Relaxed structures: Fm-3m GeTe(110) on I4/mcm BaTe2(101)

5 cells of GeTe(110) on 3 of BaTe2(101), with [1-12] along [010]; the film is strained by +3.3% and −3.8% in the plane and +1.0% along its normal. The learned potential PET-MAD placed the film on the substrate, for up to three pairs of terminations. DFT then relaxed up to 6 Å on each side of the interface, with the rest of the substrate held and the rest of the film rigid, and the same atoms of each slab alone.

The strained slab of Fm-3m GeTe(110) alone (55 Ge and 55 Te atoms), relaxed in r2SCAN+rVV10:
110
Lattice="3.8305 6.1039 0 -16.5052 6.1039 0 0 0 35.84" pbc="T T F"
Te -0.874 1.933 7.235
Te -8.242 3.153 7.235
Te -2.643 5.595 7.235
Te -10.011 6.816 7.235
Te -11.78 10.478 7.235
Ge 1.619 3.044 7.461
Ge -5.749 4.265 7.461
Ge -13.117 5.486 7.461
Ge -0.15 6.706 7.461
Ge -7.518 7.927 7.461
Ge -1.927 3.709 9.132
Ge -9.295 4.929 9.132
Ge 3.672 6.15 9.132
Ge -3.696 7.371 9.132
Ge -11.064 8.592 9.132
Te -4.585 2.547 9.325
Te 1.014 4.988 9.325
Te -6.354 6.209 9.325
Te -13.723 7.43 9.325
Te -8.123 9.871 9.325
Te -0.902 1.924 11.598
Te -8.27 3.145 11.598
Te -2.671 5.587 11.598
Te -10.039 6.807 11.598
Te -11.808 10.47 11.598
Ge 1.576 3.051 11.694
Ge -5.793 4.272 11.694
Ge -13.161 5.492 11.694
Ge -0.193 6.713 11.694
Ge -7.561 7.934 11.694
Ge -0.056 0.097 13.667
Te -4.625 2.538 13.667
Ge -1.825 3.759 13.667
Ge -9.193 4.98 13.667
Te 0.975 4.98 13.667
Te -6.394 6.201 13.667
Te -13.762 7.421 13.667
Ge -3.594 7.421 13.667
Ge -10.962 8.642 13.667
Te -8.162 9.863 13.667
Te -0.941 1.928 15.791
Te -8.309 3.149 15.791
Ge 1.859 3.149 15.791
Ge -5.509 4.369 15.791
Ge -12.877 5.59 15.791
Te -2.71 5.59 15.791
Te -10.078 6.811 15.791
Ge 0.09 6.811 15.791
Ge -7.278 8.032 15.791
Te -11.847 10.473 15.791
Ge -0.056 0.097 17.914
Te -4.625 2.538 17.914
Ge -1.825 3.759 17.914
Ge -9.193 4.98 17.914
Te 0.975 4.98 17.914
Te -6.394 6.201 17.914
Te -13.762 7.421 17.914
Ge -3.594 7.421 17.914
Ge -10.962 8.642 17.914
Te -8.162 9.863 17.914
Te -0.941 1.928 20.038
Te -8.309 3.149 20.038
Ge 1.859 3.149 20.038
Ge -5.509 4.369 20.038
Ge -12.877 5.59 20.038
Te -2.71 5.59 20.038
Te -10.078 6.811 20.038
Ge 0.09 6.811 20.038
Ge -7.278 8.032 20.038
Te -11.847 10.473 20.038
Ge -0.056 0.097 22.161
Te -4.625 2.538 22.161
Ge -1.825 3.759 22.161
Ge -9.193 4.98 22.161
Te 0.975 4.98 22.161
Te -6.394 6.201 22.161
Te -13.762 7.421 22.161
Ge -3.594 7.421 22.161
Ge -10.962 8.642 22.161
Te -8.162 9.863 22.161
Te -1.019 1.911 24.217
Te -8.387 3.132 24.217
Ge -5.263 4.454 24.156
Te -2.787 5.574 24.217
Ge -12.631 5.675 24.156
Te -10.156 6.794 24.217
Ge 0.337 6.896 24.156
Ge -7.031 8.116 24.156
Ge -14.399 9.337 24.156
Te -11.924 10.457 24.217
Te -4.722 2.503 26.611
Te 0.877 4.945 26.611
Te -6.491 6.166 26.611
Te -13.859 7.386 26.611
Te -8.26 9.828 26.611
Ge 0.015 0.144 26.806
Ge -1.754 3.806 26.806
Ge -9.122 5.027 26.806
Ge -3.522 7.469 26.806
Ge -10.89 8.69 26.806
Ge 2.016 3.219 28.474
Ge -5.353 4.439 28.474
Ge -12.721 5.66 28.474
Ge 0.247 6.881 28.474
Ge -7.121 8.102 28.474
Te -1.068 1.897 28.716
Te -2.837 5.559 28.716
Te -10.205 6.78 28.716
Te -4.606 9.221 28.716
Te -11.974 10.442 28.716
